Relaxed structures: Im-3m W(110) on Fm-3m Co2MnGa(110)

6 cells of W(110) on 2 of Co2MnGa(110), with [1-1-1] along [001]; the film is strained by +3.5% and +3.5% in the plane and −2.5% along its normal. The learned potential PET-MAD placed the film on the substrate, for up to three pairs of terminations. DFT then relaxed up to 6 Å on each side of the interface, with the rest of the substrate held and the rest of the film rigid, and the same atoms of each slab alone.

The interface (24 Co, 12 Ga, 12 Mn and 36 W atoms), relaxed in r2SCAN+rVV10:
84
Lattice="0 5.6599 0 -8.0043 0 0 0 0 36" pbc="T T F"
Ga -6.003 0 6.52
Ga -2.001 0 6.52
Co -4.002 1.415 6.52
Co 0 1.415 6.52
Mn -6.003 2.83 6.52
Mn -2.001 2.83 6.52
Co -4.002 4.245 6.52
Co 0 4.245 6.52
Mn -4.002 0 8.521
Mn 0 0 8.521
Co -6.003 1.415 8.521
Co -2.001 1.415 8.521
Ga -4.002 2.83 8.521
Ga 0 2.83 8.521
Co -6.003 4.245 8.521
Co -2.001 4.245 8.521
Ga -6.003 0 10.522
Ga -2.001 0 10.522
Co -4.002 1.415 10.522
Co 0 1.415 10.522
Mn -6.003 2.83 10.522
Mn -2.001 2.83 10.522
Co -4.002 4.245 10.522
Co 0 4.245 10.522
Mn -4.002 0 12.513
Mn 0 0 12.514
Co -6.003 1.413 12.526
Co -2.001 1.403 12.523
Ga -4.002 2.83 12.52
Ga 0 2.83 12.516
Co -2.001 4.247 12.526
Co -6.003 4.257 12.523
Ga -6.009 0.021 14.544
Co -4 1.403 14.523
Co -0.003 1.401 14.509
Mn -6.004 2.849 14.522
Mn -2.001 2.811 14.522
Co -8.003 4.259 14.509
Co -4.005 4.257 14.523
Ga -1.997 5.639 14.544
Ga -4.002 2.831 16.449
Ga -0.001 2.829 16.44
Mn -4.003 0.001 16.503
Mn 0 0 16.518
Co -1.986 1.341 16.641
Co -6.01 1.482 16.643
Co -1.995 4.179 16.644
Co -6.019 4.318 16.64
W -5.41 0.369 18.745
W -2.635 2.427 18.745
W -5.379 3.227 18.744
W -2.605 5.286 18.745
W -7.998 1.417 18.764
W -0.016 4.239 18.764
W -1.339 0.484 20.917
W -4.006 1.408 20.897
W -6.669 2.341 20.916
W -1.345 3.313 20.916
W -4.009 4.247 20.897
W -6.676 5.17 20.917
W -5.34 0.469 23.084
W -0.005 1.413 23.088
W -2.675 2.357 23.082
W -5.34 3.298 23.082
W -0.005 4.242 23.088
W -2.675 5.186 23.084
W -1.339 0.469 25.256
W -4.007 1.412 25.256
W -6.676 2.356 25.256
W -1.339 3.299 25.256
W -4.007 4.242 25.256
W -6.676 5.186 25.256
W -5.338 0.469 27.438
W -0.002 1.413 27.438
W -2.67 2.356 27.438
W -5.338 3.299 27.438
W -0.002 4.242 27.438
W -2.67 5.186 27.438
W -1.333 0.468 29.521
W -4.001 1.411 29.521
W -6.669 2.355 29.521
W -1.333 3.298 29.521
W -4.001 4.241 29.521
W -6.669 5.185 29.521

The slab of Fm-3m Co2MnGa(110) alone (24 Co, 12 Ga and 12 Mn atoms), relaxed in r2SCAN+rVV10:
48
Lattice="0 5.6599 0 -8.0043 0 0 0 0 23.04" pbc="T T F"
Ga -6.003 0 6.517
Ga -2.001 0 6.517
Co -4.002 1.415 6.517
Co 0 1.415 6.517
Mn -6.003 2.83 6.517
Mn -2.001 2.83 6.517
Co -4.002 4.245 6.517
Co 0 4.245 6.517
Mn -4.002 0 8.518
Mn 0 0 8.518
Co -6.003 1.415 8.518
Co -2.001 1.415 8.518
Ga -4.002 2.83 8.518
Ga 0 2.83 8.518
Co -6.003 4.245 8.518
Co -2.001 4.245 8.518
Ga -6.003 0 10.52
Ga -2.001 0 10.52
Co -4.002 1.415 10.52
Co 0 1.415 10.52
Mn -6.003 2.83 10.52
Mn -2.001 2.83 10.52
Co -4.002 4.245 10.52
Co 0 4.245 10.52
Mn -4.002 0 12.511
Mn 0 0 12.511
Co -6.003 1.407 12.518
Co -2.001 1.407 12.518
Ga -4.002 2.83 12.517
Ga 0 2.83 12.517
Co -6.003 4.253 12.518
Co -2.001 4.253 12.518
Ga -6.003 0 14.541
Ga -2.001 0 14.541
Co -4.002 1.409 14.512
Co 0.001 1.409 14.512
Mn -6.003 2.83 14.54
Mn -2.001 2.83 14.54
Co -4.002 4.251 14.512
Co 0.001 4.251 14.512
Mn -4.002 0 16.484
Mn 0.001 0 16.484
Ga -4.002 2.83 16.497
Ga 0.001 2.83 16.497
Co -6.003 1.446 16.593
Co -2.001 1.446 16.593
Co -6.003 4.214 16.593
Co -2.001 4.214 16.593

The strained slab of Im-3m W(110) alone (36 W atoms), relaxed in r2SCAN+rVV10:
36
Lattice="0 5.6599 0 -8.0043 0 0 0 0 24" pbc="T T F"
W -5.346 0.47 6.652
W -0.01 1.413 6.652
W -2.678 2.357 6.652
W -5.346 3.3 6.652
W -0.01 4.244 6.652
W -2.678 5.187 6.652
W -1.344 0.469 8.723
W -4.012 1.412 8.723
W -6.68 2.356 8.723
W -1.344 3.299 8.722
W -4.012 4.242 8.723
W -6.68 5.186 8.723
W -5.346 0.469 10.926
W -0.01 1.413 10.926
W -2.678 2.356 10.926
W -5.346 3.299 10.926
W -0.01 4.242 10.926
W -2.678 5.186 10.926
W -1.345 0.469 13.09
W -4.013 1.413 13.09
W -6.681 2.356 13.09
W -1.345 3.299 13.09
W -4.013 4.243 13.09
W -6.681 5.186 13.09
W -5.343 0.47 15.272
W -0.007 1.413 15.272
W -2.675 2.356 15.272
W -5.343 3.3 15.272
W -0.007 4.243 15.272
W -2.675 5.186 15.272
W -1.338 0.469 17.355
W -4.006 1.412 17.355
W -6.674 2.355 17.355
W -1.338 3.299 17.355
W -4.006 4.242 17.355
W -6.674 5.185 17.355
